Relaxed structures from a DFT study of Cu at the Σ9 (221)[1-10] symmetric tilt grain boundary in fcc Rh

They can include metastable forms and reference structures, such as a clean host or a free molecule. Learned potentials proposed many of the starting structures, and made any amorphous part.

A slab (CuRh152, net moment 6 μB), relaxed in r2SCAN with the first 24 atoms held:
153
Lattice="5.3749 8.0623 0 -5.3749 8.0623 0 0 0 36.47" pbc="T T F"
Rh -0.674 2.498 16.539
Rh -3.361 10.56 16.539
Rh -0.673 10.56 16.539
Rh 2.014 10.56 16.539
Rh -4.705 8.234 17.149
Rh -2.017 8.234 17.149
Rh 0.67 8.234 17.149
Rh 3.358 8.234 17.149
Rh -3.361 6.07 17.683
Rh -0.674 6.07 17.683
Rh 2.014 6.069 17.683
Rh -0.673 14.132 17.683
Rh 0.67 2.067 18.78
Rh -2.017 10.13 18.78
Rh 0.67 10.13 18.78
Rh 3.358 10.13 18.78
Rh -0.674 4.225 19.342
Rh 2.014 4.225 19.342
Rh -0.673 12.287 19.342
Rh 2.014 12.287 19.342
Rh -2.017 6.571 19.915
Rh 0.67 6.571 19.915
Rh 3.358 6.571 19.915
Rh 0.67 14.633 19.915
Cu -4.71 8.185 5.997
Rh -3.361 6 6.482
Rh -0.679 5.977 6.499
Rh 2.012 5.977 6.499
Rh -0.681 14.062 6.482
Rh -2.025 3.794 7.071
Rh 0.666 3.79 7.059
Rh -2.017 11.857 7.072
Rh 0.667 11.873 7.068
Rh -0.683 1.579 7.649
Rh -3.356 9.64 7.646
Rh -0.677 9.652 7.678
Rh 2.011 9.652 7.677
Rh -2.009 7.411 8.241
Rh 0.669 7.414 8.238
Rh 3.347 7.41 8.241
Rh -4.707 7.38 8.329
Rh -3.353 5.138 8.935
Rh -0.669 5.144 8.928
Rh 2.01 5.144 8.929
Rh -0.68 13.2 8.935
Rh 0.671 2.875 9.555
Rh -2.019 10.943 9.564
Rh 0.671 10.946 9.565
Rh 3.361 10.944 9.564
Rh -3.355 8.707 10.172
Rh -0.673 8.704 10.165
Rh 2.014 8.704 10.165
Rh 4.696 8.707 10.173
Rh -2.014 6.475 10.818
Rh 0.67 6.474 10.819
Rh 3.354 6.475 10.818
Rh 0.67 14.536 10.819
Rh -0.675 4.231 11.427
Rh 2.013 4.231 11.428
Rh -0.673 12.298 11.438
Rh 2.01 12.298 11.438
Rh 0.669 2.008 12.08
Rh -2.016 10.072 12.081
Rh 0.669 10.072 12.083
Rh 3.354 10.073 12.081
Rh -3.36 7.853 12.705
Rh -0.673 7.855 12.703
Rh 2.013 7.855 12.703
Rh 4.7 7.853 12.705
Rh -2.015 5.596 13.329
Rh 0.67 5.595 13.329
Rh 3.355 5.596 13.329
Rh 0.67 13.657 13.336
Rh -0.675 3.349 13.987
Rh 2.011 3.348 13.988
Rh -0.675 11.414 13.988
Rh 2.012 11.414 13.988
Rh 0.669 1.123 14.62
Rh -2.018 9.186 14.62
Rh 0.669 9.187 14.619
Rh 3.356 9.185 14.62
Rh -3.363 6.947 15.22
Rh -0.675 6.949 15.223
Rh 2.013 6.948 15.223
Rh -0.674 15.01 15.22
Rh -2.019 4.691 15.862
Rh 0.669 4.691 15.861
Rh -2.019 12.753 15.862
Rh 0.669 12.752 15.868
Rh -3.362 8.754 20.607
Rh -0.675 8.754 20.608
Rh 2.012 8.754 20.607
Rh 4.7 8.754 20.608
Rh 0.669 2.944 21.251
Rh -2.019 11.007 21.251
Rh 0.669 11.006 21.251
Rh 3.356 11.007 21.251
Rh -3.362 5.188 21.848
Rh -0.674 5.188 21.848
Rh 2.013 5.188 21.848
Rh -0.675 13.251 21.848
Rh -4.706 7.41 22.479
Rh -2.019 7.41 22.479
Rh 0.669 7.41 22.479
Rh 3.356 7.41 22.479
Rh -0.674 1.592 23.141
Rh -3.361 9.655 23.141
Rh -0.674 9.655 23.141
Rh 2.014 9.655 23.141
Rh -2.017 3.854 23.765
Rh 0.67 3.854 23.765
Rh -2.017 11.917 23.765
Rh 0.67 11.917 23.765
Rh -3.362 6.069 24.387
Rh -0.674 6.069 24.387
Rh 2.013 6.069 24.387
Rh -0.675 14.132 24.387
Rh -4.706 8.292 25.04
Rh -2.019 8.292 25.04
Rh 0.669 8.292 25.04
Rh 3.356 8.292 25.04
Rh -0.673 2.474 25.646
Rh -3.361 10.536 25.646
Rh -0.673 10.536 25.646
Rh 2.014 10.536 25.646
Rh -2.016 4.7 26.303
Rh 0.671 4.699 26.303
Rh -2.016 12.762 26.303
Rh 0.671 12.762 26.302
Rh -3.36 6.943 26.902
Rh -0.672 6.943 26.902
Rh 2.015 6.943 26.902
Rh -0.672 15.005 26.902
Rh 0.671 1.149 27.536
Rh -2.017 9.212 27.536
Rh 0.671 9.212 27.536
Rh 3.358 9.212 27.536
Rh -0.675 3.411 28.232
Rh 2.013 3.411 28.232
Rh -0.675 11.474 28.232
Rh 2.013 11.474 28.232
Rh -2.021 5.646 28.788
Rh 0.667 5.646 28.788
Rh 3.354 5.646 28.788
Rh 0.667 13.708 28.788
Rh -3.364 7.852 29.394
Rh -0.677 7.852 29.394
Rh 2.01 7.852 29.394
Rh 4.698 7.852 29.394
Rh 0.667 1.971 29.968
Rh -2.021 10.034 29.968
Rh 0.667 10.034 29.968
Rh 3.354 10.034 29.968
